Relaxed structures from a DFT study of an N vacancy near the interface of pseudomorphic Al0.25Ga0.75N on GaN(0001)

They can include metastable forms and reference structures, such as a clean host or a free molecule. Learned potentials proposed many of the starting structures, and made any amorphous part.

A periodic cell (Al20Ga140N159, charge -2, net moment 1 μB), relaxed in r2SCAN:
319
Lattice="12.7344 0 0 0 11.0283 0 0 0 25.7721" pbc="T T T"
N 0.015 1.843 0.713
N 3.204 1.785 0.67
N 6.383 1.862 0.72
N 9.559 1.908 0.676
N 4.736 4.526 0.682
N 1.585 4.575 0.705
N 11.148 4.609 0.716
N 3.132 7.348 0.681
N 0.013 7.354 0.665
N 9.636 7.395 0.708
N 1.631 10.098 0.714
N 11.186 10.143 0.715
N 8.047 10.192 0.71
N 7.922 4.74 0.751
N 4.892 10.016 0.75
Ga 4.879 6.475 1.067
Ga 1.609 0.906 1.34
Ga 4.819 0.871 1.339
Ga 7.985 0.967 1.347
Ga 11.14 0.955 1.339
Ga 3.178 3.636 1.332
Ga 6.362 3.722 1.342
Ga 12.73 3.677 1.35
Ga 9.519 3.754 1.345
Ga 1.593 6.422 1.333
Ga 11.17 6.447 1.345
Ga 0.031 9.185 1.335
Ga 3.238 9.163 1.341
Ga 9.597 9.223 1.349
Ga 7.905 6.732 1.39
Ga 6.605 9.027 1.397
N 4.826 6.46 3.177
N 1.605 0.924 3.295
N 4.788 0.927 3.293
N 7.978 0.942 3.304
N 11.152 0.935 3.295
N 0.007 3.683 3.302
N 3.191 3.678 3.287
N 6.38 3.688 3.296
N 9.561 3.694 3.299
N 1.608 6.435 3.288
N 11.166 6.446 3.302
N 0.019 9.195 3.292
N 3.204 9.197 3.294
N 9.576 9.208 3.308
N 7.989 6.447 3.351
N 6.393 9.22 3.358
Ga 0.014 1.845 3.93
Ga 3.201 1.845 3.926
Ga 6.377 1.853 3.926
Ga 9.565 1.86 3.934
Ga 1.605 4.6 3.924
Ga 4.789 4.637 3.874
Ga 7.968 4.613 3.928
Ga 11.152 4.609 3.934
Ga 3.233 7.343 3.875
Ga 0.025 7.359 3.933
Ga 6.379 7.364 3.931
Ga 9.575 7.369 3.945
Ga 1.615 10.109 3.925
Ga 4.795 10.118 3.928
Ga 7.985 10.132 3.948
Ga 11.165 10.123 3.93
N 0.012 1.845 5.887
N 3.195 1.845 5.884
N 6.376 1.847 5.886
N 9.564 1.85 5.892
N 1.601 4.601 5.882
N 4.783 4.611 5.854
N 7.968 4.6 5.893
N 11.153 4.604 5.891
N 0.016 7.36 5.889
N 3.203 7.354 5.855
N 6.374 7.359 5.896
N 9.57 7.366 5.903
N 1.605 10.115 5.883
N 4.783 10.12 5.892
N 7.979 10.124 5.904
N 11.16 10.12 5.889
Ga 1.605 0.924 6.518
Ga 4.785 0.926 6.52
Ga 7.969 0.934 6.525
Ga 11.154 0.928 6.523
Ga 0.011 3.683 6.521
Ga 3.199 3.688 6.505
Ga 6.37 3.689 6.51
Ga 9.559 3.687 6.525
Ga 1.613 6.441 6.507
Ga 4.785 6.439 6.515
Ga 7.97 6.442 6.516
Ga 11.158 6.442 6.526
Ga 0.015 9.198 6.521
Ga 3.197 9.188 6.51
Ga 6.378 9.199 6.515
Ga 9.568 9.202 6.531
N 1.599 0.923 8.476
N 4.782 0.924 8.479
N 7.965 0.928 8.483
N 11.15 0.924 8.481
N 0.007 3.68 8.481
N 3.192 3.682 8.468
N 6.37 3.683 8.475
N 9.558 3.682 8.482
N 1.602 6.438 8.469
N 4.781 6.437 8.475
N 7.967 6.439 8.478
N 11.152 6.438 8.483
N 0.008 9.195 8.479
N 3.19 9.191 8.474
N 6.375 9.196 8.477
N 9.56 9.197 8.489
Ga 0.008 1.841 9.114
Ga 3.19 1.844 9.107
Ga 6.372 1.844 9.112
Ga 9.557 1.844 9.114
Ga 1.602 4.601 9.107
Ga 4.779 4.601 9.111
Ga 7.964 4.601 9.111
Ga 11.148 4.6 9.116
Ga 0.01 7.356 9.11
Ga 3.191 7.354 9.112
Ga 6.373 7.357 9.107
Ga 9.558 7.355 9.115
Ga 1.6 10.113 9.111
Ga 4.782 10.113 9.109
Ga 7.963 10.116 9.114
Ga 11.153 10.115 9.118
N 0.001 1.837 11.073
N 3.184 1.841 11.065
N 6.368 1.838 11.072
N 9.552 1.84 11.07
N 1.596 4.598 11.069
N 4.773 4.598 11.071
N 7.961 4.598 11.072
N 11.141 4.598 11.075
N 0.002 7.354 11.067
N 3.184 7.351 11.072
N 6.368 7.354 11.065
N 9.552 7.351 11.074
N 1.591 10.112 11.071
N 4.778 10.112 11.07
N 7.958 10.113 11.074
N 11.147 10.113 11.076
Ga 1.595 0.921 11.707
Ga 4.774 0.921 11.706
Ga 7.961 0.922 11.71
Ga 11.142 0.922 11.712
Ga 0.001 3.678 11.697
Ga 3.184 3.675 11.708
Ga 6.367 3.678 11.698
Ga 9.551 3.676 11.71
Ga 1.591 6.435 11.708
Ga 4.778 6.435 11.707
Ga 7.957 6.435 11.708
Ga 11.145 6.436 11.709
Ga 0.002 9.189 11.71
Ga 3.185 9.191 11.697
Ga 6.367 9.189 11.707
Ga 9.551 9.192 11.699
N 6.364 3.674 13.649
N 12.73 3.674 13.648
N 3.18 9.188 13.647
N 9.547 9.189 13.65
N 1.619 0.935 13.671
N 4.741 0.935 13.671
N 7.987 0.935 13.674
N 11.107 0.935 13.676
N 3.18 3.637 13.672
N 9.547 3.638 13.674
N 1.556 6.449 13.672
N 4.803 6.449 13.672
N 7.924 6.449 13.672
N 11.169 6.449 13.673
N 6.364 9.152 13.672
N 12.73 9.152 13.673
Al 3.18 1.834 14.273
Ga 6.363 1.835 14.287
Al 9.546 1.836 14.277
Ga 12.73 1.836 14.287
Ga 1.587 4.592 14.285
Ga 4.772 4.592 14.286
Ga 7.954 4.593 14.287
Ga 11.138 4.593 14.287
Al 12.729 7.35 14.274
Ga 3.179 7.351 14.285
Al 6.363 7.35 14.274
Ga 9.546 7.351 14.288
Ga 1.588 10.107 14.286
Ga 4.771 10.107 14.285
Ga 7.955 10.107 14.288
Ga 11.137 10.107 14.289
N 3.175 1.83 16.167
N 9.541 1.833 16.172
N 6.359 1.867 16.246
N 12.725 1.869 16.246
N 1.55 4.57 16.243
N 4.798 4.57 16.245
N 7.919 4.572 16.245
N 11.163 4.573 16.247
N 6.358 7.347 16.168
N 12.722 7.348 16.169
N 3.173 7.384 16.244
N 9.54 7.384 16.247
N 1.613 10.086 16.244
N 4.736 10.086 16.243
N 7.982 10.086 16.247
N 11.101 10.086 16.249
Ga 1.588 0.917 16.849
Ga 3.172 3.66 16.844
Al 6.36 3.669 16.843
Al 12.723 3.67 16.845
Ga 1.573 6.43 16.843
Ga 4.772 6.431 16.846
Ga 7.943 6.431 16.849
Al 3.175 9.187 16.842
Ga 6.358 9.178 16.849
Ga 12.724 9.178 16.849
Ga 4.761 0.915 16.85
Ga 7.956 0.916 16.854
Ga 11.126 0.918 16.852
Ga 9.54 3.664 16.852
Ga 11.136 6.432 16.851
Al 9.54 9.185 16.851
N 6.36 3.664 18.732
N 12.717 3.667 18.735
N 3.173 9.189 18.731
N 9.535 9.182 18.744
N 1.611 0.929 18.805
N 4.732 0.927 18.807
N 7.98 0.927 18.813
N 11.095 0.932 18.809
N 3.166 3.622 18.798
N 9.535 3.631 18.81
N 1.538 6.442 18.797
N 4.792 6.442 18.802
N 7.91 6.445 18.805
N 11.156 6.445 18.809
N 6.355 9.142 18.805
N 12.72 9.145 18.806
Al 3.172 1.824 19.411
Ga 6.355 1.835 19.418
Al 9.536 1.832 19.418
Ga 12.721 1.837 19.414
Ga 1.571 4.581 19.406
Ga 4.767 4.572 19.396
Ga 7.938 4.588 19.42
Ga 11.132 4.584 19.416
Al 6.352 7.343 19.409
Ga 9.53 7.35 19.423
Al 12.716 7.345 19.409
Ga 3.161 7.355 19.395
Ga 1.585 10.097 19.413
Ga 4.761 10.094 19.42
Ga 7.947 10.095 19.425
Ga 11.123 10.099 19.416
N 3.173 1.814 21.297
N 9.534 1.835 21.305
N 4.79 4.542 21.341
N 6.341 7.337 21.291
N 12.708 7.345 21.293
N 3.146 7.389 21.339
N 6.353 1.863 21.372
N 12.72 1.867 21.369
N 1.54 4.562 21.359
N 7.906 4.577 21.376
N 11.155 4.567 21.371
N 9.52 7.38 21.381
N 1.611 10.08 21.367
N 4.737 10.071 21.377
N 7.968 10.074 21.384
N 11.093 10.084 21.371
Ga 4.737 6.409 21.917
Ga 1.585 0.91 21.978
Ga 4.76 0.902 21.989
Ga 7.95 0.912 21.985
Ga 11.119 0.919 21.982
Ga 3.164 3.646 21.967
Al 6.352 3.665 21.978
Ga 9.526 3.668 21.99
Al 12.715 3.667 21.976
Ga 1.56 6.425 21.964
Ga 7.913 6.437 22.007
Ga 11.125 6.43 21.979
Ga 6.351 9.148 22.011
Al 3.172 9.179 21.976
Al 9.535 9.182 21.986
Ga 12.72 9.173 21.978
N 4.71 6.391 23.828
N 1.614 0.922 23.929
N 4.742 0.907 23.944
N 7.985 0.932 23.932
N 11.092 0.944 23.934
N 3.152 3.595 23.914
N 6.358 3.669 23.864
N 9.52 3.65 23.943
N 12.711 3.667 23.863
N 1.516 6.434 23.91
N 11.15 6.45 23.925
N 12.726 9.143 23.929
N 3.182 9.181 23.862
N 9.546 9.19 23.868
N 7.863 6.472 23.974
N 6.359 9.085 23.979
Al 3.179 1.805 24.549
Ga 6.363 1.839 24.546
Ga 12.727 1.837 24.538
Ga 1.572 4.576 24.529
Ga 4.744 4.555 24.517
Ga 11.128 4.594 24.541
Ga 3.14 7.339 24.515
Al 12.712 7.344 24.545
Ga 1.596 10.091 24.54
Ga 11.133 10.109 24.541
Al 9.535 1.85 24.554
Ga 7.922 4.62 24.579
Al 6.213 7.255 24.601
Ga 9.526 7.361 24.552
Ga 4.786 10.066 24.578
Ga 7.957 10.095 24.555

A periodic cell (Al20Ga140N159, charge -4, net moment 1 μB), relaxed in r2SCAN:
319
Lattice="12.7344 0 0 0 11.0283 0 0 0 25.7721" pbc="T T T"
N 6.36 1.833 0.711
N 9.573 1.818 0.666
N 12.73 1.828 0.718
N 3.152 1.851 0.668
N 4.751 4.545 0.722
N 7.993 4.482 0.699
N 1.577 4.593 0.721
N 11.153 4.585 0.717
N 3.211 7.325 0.744
N 9.509 7.318 0.736
N 12.729 7.335 0.675
N 1.58 10.091 0.718
N 7.971 10.143 0.702
N 11.133 10.082 0.716
N 4.7 10.19 0.688
Ga 6.293 9.024 1.093
Ga 1.596 0.904 1.335
Ga 4.755 0.943 1.335
Ga 7.959 0.917 1.332
Ga 11.133 0.893 1.335
Ga 9.569 3.643 1.341
Ga 3.171 3.673 1.345
Ga 6.362 3.672 1.343
Ga 1.607 6.436 1.344
Ga 7.698 6.374 1.281
Ga 11.114 6.432 1.341
Ga 3.202 9.166 1.339
Ga 9.505 9.158 1.334
Ga 12.725 9.164 1.338
Ga 12.733 3.669 1.354
Ga 5.012 6.444 1.386
N 6.36 9.147 3.202
N 1.586 0.905 3.294
N 4.768 0.911 3.295
N 7.956 0.91 3.292
N 11.138 0.903 3.294
N 3.17 3.654 3.305
N 6.361 3.659 3.306
N 9.553 3.654 3.301
N 12.73 3.662 3.307
N 1.576 6.42 3.303
N 7.959 6.413 3.307
N 11.142 6.418 3.299
N 3.174 9.176 3.299
N 9.546 9.175 3.293
N 12.727 9.174 3.296
N 4.744 6.401 3.378
Ga 3.178 1.82 3.932
Ga 6.363 1.824 3.923
Ga 9.544 1.819 3.929
Ga 12.729 1.822 3.927
Ga 1.589 4.585 3.934
Ga 4.766 4.574 3.941
Ga 7.955 4.588 3.918
Ga 11.135 4.584 3.93
Ga 3.174 7.337 3.931
Ga 6.359 7.334 3.907
Ga 9.532 7.331 3.906
Ga 12.725 7.338 3.93
Ga 1.59 10.093 3.922
Ga 4.796 10.076 3.875
Ga 7.925 10.075 3.872
Ga 11.13 10.091 3.921
N 3.177 1.824 5.89
N 6.364 1.824 5.885
N 9.548 1.825 5.888
N 12.729 1.828 5.886
N 1.587 4.585 5.894
N 4.771 4.571 5.905
N 7.955 4.578 5.888
N 11.138 4.584 5.89
N 3.169 7.346 5.899
N 6.364 7.344 5.888
N 9.549 7.342 5.881
N 12.728 7.342 5.89
N 1.585 10.1 5.884
N 4.775 10.095 5.859
N 7.949 10.095 5.857
N 11.138 10.099 5.882
Ga 1.586 0.907 6.519
Ga 4.773 0.899 6.506
Ga 7.953 0.898 6.505
Ga 11.138 0.906 6.517
Ga 3.179 3.662 6.525
Ga 6.366 3.66 6.522
Ga 9.544 3.665 6.517
Ga 12.729 3.666 6.522
Ga 1.586 6.425 6.524
Ga 4.771 6.423 6.503
Ga 7.954 6.423 6.505
Ga 11.134 6.426 6.517
Ga 3.184 9.184 6.51
Ga 6.363 9.179 6.504
Ga 9.539 9.18 6.503
Ga 12.729 9.18 6.516
N 1.588 0.912 8.478
N 4.773 0.91 8.47
N 7.957 0.909 8.469
N 11.141 0.912 8.476
N 3.179 3.667 8.483
N 6.367 3.667 8.485
N 9.549 3.668 8.477
N 12.732 3.668 8.483
N 1.588 6.425 8.483
N 4.772 6.426 8.472
N 7.957 6.425 8.472
N 11.14 6.426 8.478
N 3.182 9.187 8.477
N 6.365 9.185 8.47
N 9.547 9.184 8.472
N 12.732 9.184 8.476
Ga 3.183 1.829 9.109
Ga 6.365 1.827 9.108
Ga 9.547 1.83 9.106
Ga 12.731 1.829 9.114
Ga 1.59 4.589 9.116
Ga 4.772 4.59 9.108
Ga 7.959 4.59 9.11
Ga 11.138 4.59 9.112
Ga 3.183 7.346 9.107
Ga 6.364 7.346 9.1
Ga 9.546 7.345 9.106
Ga 12.73 7.346 9.111
Ga 1.589 10.103 9.111
Ga 4.776 10.103 9.109
Ga 7.954 10.102 9.107
Ga 11.139 10.102 9.108
N 3.182 1.835 11.067
N 6.365 1.832 11.07
N 9.549 1.836 11.065
N 12.733 1.833 11.074
N 1.592 4.594 11.076
N 4.771 4.595 11.071
N 7.96 4.595 11.072
N 11.138 4.595 11.073
N 3.182 7.348 11.07
N 9.549 7.348 11.07
N 6.365 7.351 11.062
N 12.732 7.351 11.068
N 1.587 10.109 11.072
N 4.776 10.109 11.071
N 7.955 10.109 11.069
N 11.143 10.109 11.071
Ga 1.592 0.918 11.709
Ga 4.773 0.918 11.709
Ga 7.959 0.918 11.707
Ga 11.139 0.918 11.708
Ga 3.183 3.672 11.708
Ga 6.366 3.674 11.694
Ga 9.549 3.672 11.708
Ga 12.733 3.675 11.7
Ga 1.589 6.433 11.709
Ga 4.776 6.433 11.705
Ga 7.955 6.433 11.706
Ga 11.142 6.433 11.708
Ga 3.183 9.188 11.696
Ga 6.366 9.186 11.706
Ga 9.549 9.188 11.695
Ga 12.733 9.187 11.708
N 6.369 3.679 13.647
N 3.185 9.193 13.648
N 9.553 9.193 13.648
N 1.625 0.94 13.675
N 4.745 0.94 13.674
N 7.993 0.94 13.672
N 11.113 0.94 13.674
N 3.185 3.643 13.674
N 9.553 3.643 13.674
N 0.002 3.679 13.651
N 1.562 6.454 13.674
N 4.809 6.454 13.672
N 7.929 6.454 13.672
N 11.177 6.454 13.674
N 0.002 9.156 13.674
N 6.369 9.156 13.672
Ga 0.002 1.842 14.289
Al 3.185 1.842 14.276
Ga 6.369 1.843 14.286
Al 9.553 1.842 14.274
Ga 1.593 4.598 14.29
Ga 4.778 4.598 14.287
Ga 7.96 4.598 14.286
Ga 11.145 4.598 14.289
Al 0.002 7.355 14.276
Ga 3.186 7.356 14.287
Al 6.369 7.355 14.273
Ga 9.553 7.356 14.286
Ga 1.594 10.112 14.288
Ga 4.776 10.112 14.287
Ga 7.962 10.112 14.285
Ga 11.144 10.112 14.287
N 3.184 1.848 16.17
N 9.555 1.847 16.168
N 0.003 1.882 16.249
N 6.369 1.885 16.245
N 4.809 4.585 16.246
N 7.929 4.584 16.246
N 11.177 4.584 16.249
N 0.004 7.359 16.171
N 3.186 7.395 16.246
N 6.369 7.359 16.167
N 9.554 7.395 16.245
N 1.625 10.098 16.248
N 4.745 10.099 16.247
N 7.994 10.099 16.245
N 11.115 10.099 16.246
N 1.563 4.585 16.25
Ga 4.771 0.933 16.848
Ga 7.968 0.933 16.846
Al 0.004 3.684 16.85
Al 6.369 3.686 16.848
Ga 7.956 6.445 16.85
Al 3.185 9.196 16.847
Ga 6.37 9.191 16.848
Al 9.555 9.197 16.843
Ga 1.601 0.93 16.852
Ga 11.139 0.93 16.851
Ga 3.188 3.679 16.855
Ga 9.553 3.677 16.851
Ga 1.59 6.445 16.856
Ga 4.784 6.445 16.851
Ga 11.153 6.445 16.852
Ga 0.003 9.19 16.853
N 0.006 3.687 18.739
N 6.369 3.693 18.738
N 3.185 9.196 18.735
N 9.559 9.199 18.729
N 1.631 0.949 18.809
N 11.114 0.949 18.807
N 4.745 0.955 18.801
N 7.998 0.956 18.799
N 3.191 3.653 18.812
N 9.556 3.651 18.807
N 1.566 6.465 18.814
N 4.815 6.466 18.805
N 7.931 6.465 18.804
N 11.184 6.464 18.808
N 0.005 9.161 18.809
N 6.372 9.165 18.802
Ga 0.005 1.856 19.418
Al 3.188 1.853 19.415
Ga 6.372 1.86 19.412
Al 9.556 1.851 19.413
Ga 1.591 4.604 19.422
Ga 4.788 4.612 19.43
Ga 7.957 4.606 19.419
Ga 11.154 4.604 19.419
Al 0.007 7.362 19.421
Ga 3.195 7.368 19.429
Al 6.373 7.365 19.413
Ga 9.556 7.37 19.417
Ga 1.603 10.115 19.418
Ga 4.768 10.121 19.405
Ga 7.976 10.122 19.402
Ga 11.141 10.115 19.416
N 3.185 1.86 21.297
N 9.559 1.854 21.294
N 0.009 7.362 21.305
N 6.376 7.374 21.289
N 4.732 10.114 21.347
N 8.012 10.114 21.344
N 0.005 1.889 21.371
N 6.371 1.895 21.361
N 1.563 4.591 21.374
N 4.816 4.608 21.385
N 7.93 4.593 21.368
N 11.183 4.59 21.37
N 3.203 7.399 21.384
N 9.557 7.404 21.365
N 1.629 10.102 21.37
N 11.117 10.101 21.368
Ga 6.374 9.217 21.945
Ga 1.606 0.936 21.983
Ga 4.772 0.942 21.976
Ga 7.971 0.939 21.977
Ga 11.139 0.934 21.981
Al 0.006 3.69 21.985
Ga 3.192 3.691 21.989
Al 6.372 3.695 21.986
Ga 9.555 3.684 21.981
Ga 1.599 6.452 21.996
Ga 4.818 6.472 22.035
Ga 7.95 6.461 21.998
Ga 11.15 6.452 21.991
Ga 0.005 9.192 21.986
Al 3.19 9.202 21.984
Al 9.554 9.202 21.98
N 1.631 0.948 23.931
N 11.112 0.943 23.929
N 4.736 0.974 23.915
N 8.002 0.969 23.919
N 9.561 3.647 23.922
N 0.006 3.683 23.87
N 3.19 3.661 23.931
N 6.369 3.692 23.863
N 1.574 6.467 23.942
N 7.918 6.476 23.937
N 11.18 6.464 23.937
N 0.003 9.154 23.933
N 3.185 9.198 23.863
N 6.372 9.234 23.853
N 9.553 9.197 23.86
N 4.871 6.503 23.998
Ga 0.002 1.847 24.543
Ga 6.369 1.861 24.54
Al 9.555 1.85 24.55
Ga 1.594 4.606 24.549
Ga 7.956 4.609 24.55
Ga 11.148 4.602 24.544
Ga 1.603 10.108 24.547
Ga 4.77 10.136 24.532
Ga 7.964 10.13 24.541
Ga 11.134 10.104 24.544
Al 3.185 1.861 24.552
Ga 4.796 4.623 24.571
Al 0.006 7.355 24.558
Ga 3.218 7.368 24.587
Ga 9.533 7.362 24.576
Al 6.423 7.494 24.7

A periodic cell (Al20Ga140N159, charge -4, net moment 1 μB), relaxed in r2SCAN:
319
Lattice="12.7344 0 0 0 11.0283 0 0 0 25.7721" pbc="T T T"
N 9.551 1.798 0.667
N 12.721 1.835 0.716
N 3.157 1.884 0.672
N 6.352 1.854 0.718
N 8 4.495 0.685
N 1.576 4.6 0.719
N 11.151 4.578 0.708
N 4.775 4.657 0.744
N 9.582 7.338 0.699
N 12.722 7.345 0.667
N 3.121 7.367 0.722
N 1.556 10.12 0.718
N 7.893 10.076 0.736
N 11.116 10.091 0.715
N 4.677 10.202 0.702
Ga 7.779 6.453 1.091
Ga 1.593 0.932 1.337
Ga 7.932 0.891 1.334
Ga 11.126 0.898 1.337
Ga 4.747 0.962 1.341
Ga 9.56 3.637 1.334
Ga 3.195 3.72 1.344
Ga 6.362 3.712 1.339
Ga 1.573 6.441 1.344
Ga 11.132 6.425 1.335
Ga 6.167 8.998 1.288
Ga 3.161 9.197 1.345
Ga 9.493 9.161 1.333
Ga 12.709 9.174 1.334
Ga -0.001 3.671 1.351
Ga 4.897 6.654 1.388
N 7.916 6.45 3.204
N 1.578 0.923 3.295
N 4.755 0.934 3.301
N 7.947 0.927 3.294
N 11.128 0.917 3.295
N 3.164 3.677 3.303
N 6.35 3.68 3.299
N 9.543 3.673 3.292
N 12.723 3.675 3.304
N 1.562 6.437 3.304
N 11.127 6.429 3.293
N 3.159 9.197 3.307
N 6.345 9.204 3.31
N 9.532 9.192 3.293
N 12.715 9.187 3.294
N 4.73 6.428 3.377
Ga 3.168 1.845 3.933
Ga 6.356 1.847 3.922
Ga 9.533 1.84 3.925
Ga 12.719 1.837 3.928
Ga 1.58 4.601 3.933
Ga 4.759 4.6 3.931
Ga 7.941 4.63 3.876
Ga 11.126 4.596 3.924
Ga 9.5 7.339 3.875
Ga 3.157 7.357 3.942
Ga 6.347 7.357 3.909
Ga 12.708 7.352 3.931
Ga 1.572 10.111 3.926
Ga 4.763 10.114 3.919
Ga 7.929 10.107 3.905
Ga 11.118 10.102 3.92
N 3.167 1.841 5.892
N 6.356 1.84 5.885
N 9.539 1.84 5.884
N 12.72 1.84 5.886
N 1.578 4.598 5.893
N 4.762 4.588 5.899
N 7.948 4.603 5.859
N 11.131 4.596 5.884
N 3.157 7.362 5.906
N 6.357 7.355 5.889
N 9.532 7.351 5.859
N 12.716 7.355 5.889
N 1.573 10.114 5.887
N 4.756 10.116 5.889
N 7.948 10.114 5.88
N 11.128 10.11 5.882
Ga 1.577 0.921 6.521
Ga 4.764 0.923 6.516
Ga 7.947 0.918 6.512
Ga 11.128 0.919 6.515
Ga 3.172 3.679 6.524
Ga 6.362 3.681 6.51
Ga 9.532 3.683 6.505
Ga 12.72 3.679 6.52
Ga 1.574 6.437 6.525
Ga 4.762 6.436 6.504
Ga 7.945 6.436 6.505
Ga 11.118 6.438 6.507
Ga 3.168 9.198 6.524
Ga 6.354 9.193 6.505
Ga 9.533 9.185 6.503
Ga 12.718 9.193 6.518
N 1.582 0.921 8.479
N 4.767 0.923 8.477
N 7.951 0.92 8.474
N 11.134 0.919 8.475
N 3.173 3.677 8.483
N 6.363 3.678 8.477
N 9.541 3.678 8.468
N 12.725 3.677 8.481
N 1.58 6.434 8.483
N 4.765 6.435 8.473
N 7.952 6.434 8.47
N 11.131 6.435 8.47
N 3.174 9.195 8.486
N 6.358 9.194 8.472
N 9.542 9.189 8.471
N 12.725 9.192 8.477
Ga 3.176 1.839 9.111
Ga 6.361 1.84 9.109
Ga 9.542 1.841 9.104
Ga 12.725 1.837 9.113
Ga 1.584 4.597 9.115
Ga 4.768 4.599 9.106
Ga 7.953 4.599 9.108
Ga 11.13 4.598 9.107
Ga 3.176 7.352 9.109
Ga 6.359 7.354 9.1
Ga 9.54 7.352 9.107
Ga 12.722 7.353 9.109
Ga 1.581 10.112 9.115
Ga 4.77 10.113 9.11
Ga 7.949 10.11 9.105
Ga 11.132 10.11 9.108
N 3.179 1.838 11.069
N 6.362 1.836 11.071
N 9.546 1.84 11.063
N 12.729 1.836 11.073
N 1.589 4.597 11.075
N 4.769 4.597 11.07
N 7.957 4.598 11.07
N 11.135 4.598 11.069
N 3.179 7.35 11.072
N 6.362 7.353 11.062
N 9.546 7.35 11.069
N 12.728 7.353 11.067
N 1.583 10.112 11.075
N 4.773 10.112 11.072
N 7.952 10.111 11.068
N 11.139 10.112 11.07
Ga 1.589 0.921 11.711
Ga 4.77 0.921 11.709
Ga 7.957 0.92 11.705
Ga 11.136 0.921 11.707
Ga 3.18 3.675 11.708
Ga 6.363 3.677 11.695
Ga 9.546 3.675 11.706
Ga 12.729 3.677 11.697
Ga 1.586 6.436 11.708
Ga 4.774 6.435 11.705
Ga 7.952 6.435 11.705
Ga 11.139 6.435 11.707
Ga 3.18 9.191 11.697
Ga 6.363 9.188 11.705
Ga 9.546 9.191 11.694
Ga 12.729 9.189 11.709
N 0.003 3.675 13.649
N 6.369 3.676 13.647
N 3.186 9.19 13.649
N 9.553 9.19 13.647
N 1.626 0.937 13.676
N 4.745 0.937 13.674
N 7.992 0.937 13.67
N 11.113 0.937 13.672
N 3.186 3.639 13.674
N 9.553 3.639 13.672
N 1.563 6.451 13.674
N 4.809 6.451 13.671
N 7.929 6.451 13.671
N 11.177 6.451 13.673
N 0.003 9.153 13.674
N 6.369 9.153 13.671
Ga 0.002 1.838 14.288
Al 3.186 1.838 14.276
Ga 6.369 1.838 14.286
Al 9.553 1.837 14.272
Ga 1.594 4.595 14.289
Ga 4.778 4.595 14.286
Ga 7.96 4.594 14.285
Ga 11.146 4.594 14.286
Al 0.003 7.352 14.274
Ga 3.187 7.353 14.287
Al 6.369 7.352 14.273
Ga 9.553 7.352 14.285
Ga 1.596 10.108 14.289
Ga 4.777 10.108 14.287
Ga 7.961 10.108 14.284
Ga 11.144 10.108 14.286
N 3.189 1.838 16.171
N 9.556 1.835 16.166
N 0.006 1.873 16.248
N 6.371 1.873 16.245
N 1.567 4.577 16.249
N 4.812 4.577 16.245
N 7.932 4.574 16.245
N 11.181 4.574 16.245
N 0.009 7.351 16.169
N 3.19 7.388 16.247
N 6.373 7.351 16.167
N 9.558 7.388 16.244
N 1.63 10.09 16.25
N 4.748 10.09 16.247
N 7.995 10.09 16.243
N 11.118 10.09 16.244
Ga 7.97 0.921 16.849
Ga 11.142 0.921 16.85
Al 0.008 3.675 16.847
Al 6.371 3.674 16.845
Ga 9.558 3.665 16.846
Ga 7.959 6.435 16.847
Ga 11.158 6.435 16.846
Ga 6.373 9.182 16.849
Al 9.557 9.191 16.841
Ga 1.605 0.922 16.853
Ga 4.774 0.921 16.853
Ga 3.191 3.669 16.855
Ga 1.595 6.436 16.854
Ga 4.788 6.436 16.85
Ga 0.007 9.182 16.851
Al 3.191 9.188 16.851
N 0.014 3.673 18.736
N 6.371 3.673 18.732
N 3.195 9.185 18.741
N 9.561 9.193 18.727
N 1.637 0.937 18.81
N 4.751 0.936 18.809
N 8.001 0.936 18.803
N 11.12 0.935 18.806
N 3.198 3.638 18.812
N 9.565 3.63 18.8
N 7.939 6.449 18.801
N 11.194 6.449 18.8
N 1.576 6.452 18.812
N 4.822 6.451 18.804
N 0.012 9.149 18.807
N 6.377 9.149 18.803
Ga 0.011 1.842 19.417
Al 3.195 1.839 19.419
Ga 6.377 1.843 19.417
Al 9.56 1.832 19.413
Ga 1.599 4.59 19.42
Ga 4.794 4.597 19.427
Ga 7.963 4.582 19.403
Ga 11.16 4.588 19.411
Al 0.016 7.35 19.415
Ga 3.204 7.355 19.43
Al 6.379 7.35 19.412
Ga 9.569 7.36 19.4
Ga 1.61 10.103 19.419
Ga 4.781 10.102 19.421
Ga 7.974 10.103 19.415
Ga 11.146 10.102 19.415
N 3.196 1.843 21.302
N 9.561 1.826 21.295
N 7.939 4.555 21.344
N 0.022 7.349 21.297
N 6.389 7.349 21.288
N 9.581 7.395 21.342
N 0.011 1.873 21.37
N 6.378 1.873 21.367
N 1.573 4.574 21.372
N 4.825 4.59 21.382
N 11.191 4.57 21.361
N 3.214 7.384 21.385
N 1.638 10.088 21.372
N 4.754 10.086 21.371
N 8.003 10.085 21.364
N 11.122 10.086 21.367
Ga 7.984 6.425 21.941
Ga 1.613 0.923 21.985
Ga 4.781 0.92 21.985
Ga 7.973 0.913 21.989
Ga 11.146 0.917 21.981
Al 0.015 3.674 21.98
Ga 3.204 3.676 21.993
Al 6.379 3.675 21.982
Ga 9.564 3.658 21.973
Ga 1.608 6.436 21.988
Ga 11.166 6.434 21.975
Ga 4.829 6.451 22.033
Ga 0.012 9.178 21.983
Al 3.198 9.187 21.989
Ga 6.382 9.168 21.999
Al 9.56 9.186 21.978
N 7.999 6.414 23.848
N 1.638 0.942 23.933
N 4.745 0.945 23.926
N 7.996 0.928 23.935
N 11.118 0.927 23.928
N 9.577 3.61 23.914
N 0.017 3.671 23.865
N 3.205 3.652 23.938
N 6.373 3.675 23.861
N 11.208 6.442 23.918
N 1.582 6.454 23.931
N 0.008 9.145 23.931
N 6.375 9.132 23.939
N 3.188 9.19 23.867
N 9.554 9.186 23.859
N 4.88 6.485 23.995
Ga 0.005 1.838 24.541
Ga 6.371 1.847 24.547
Ga 1.602 4.596 24.546
Ga 7.978 4.576 24.529
Ga 11.156 4.584 24.535
Ga 9.571 7.344 24.538
Ga 1.604 10.105 24.547
Ga 11.135 10.093 24.543
Al 9.555 1.82 24.551
Al 3.195 1.852 24.555
Ga 4.808 4.621 24.585
Al 0.018 7.345 24.551
Ga 3.216 7.361 24.571
Ga 4.779 10.105 24.553
Ga 7.952 10.085 24.575
Al 6.515 7.328 24.692
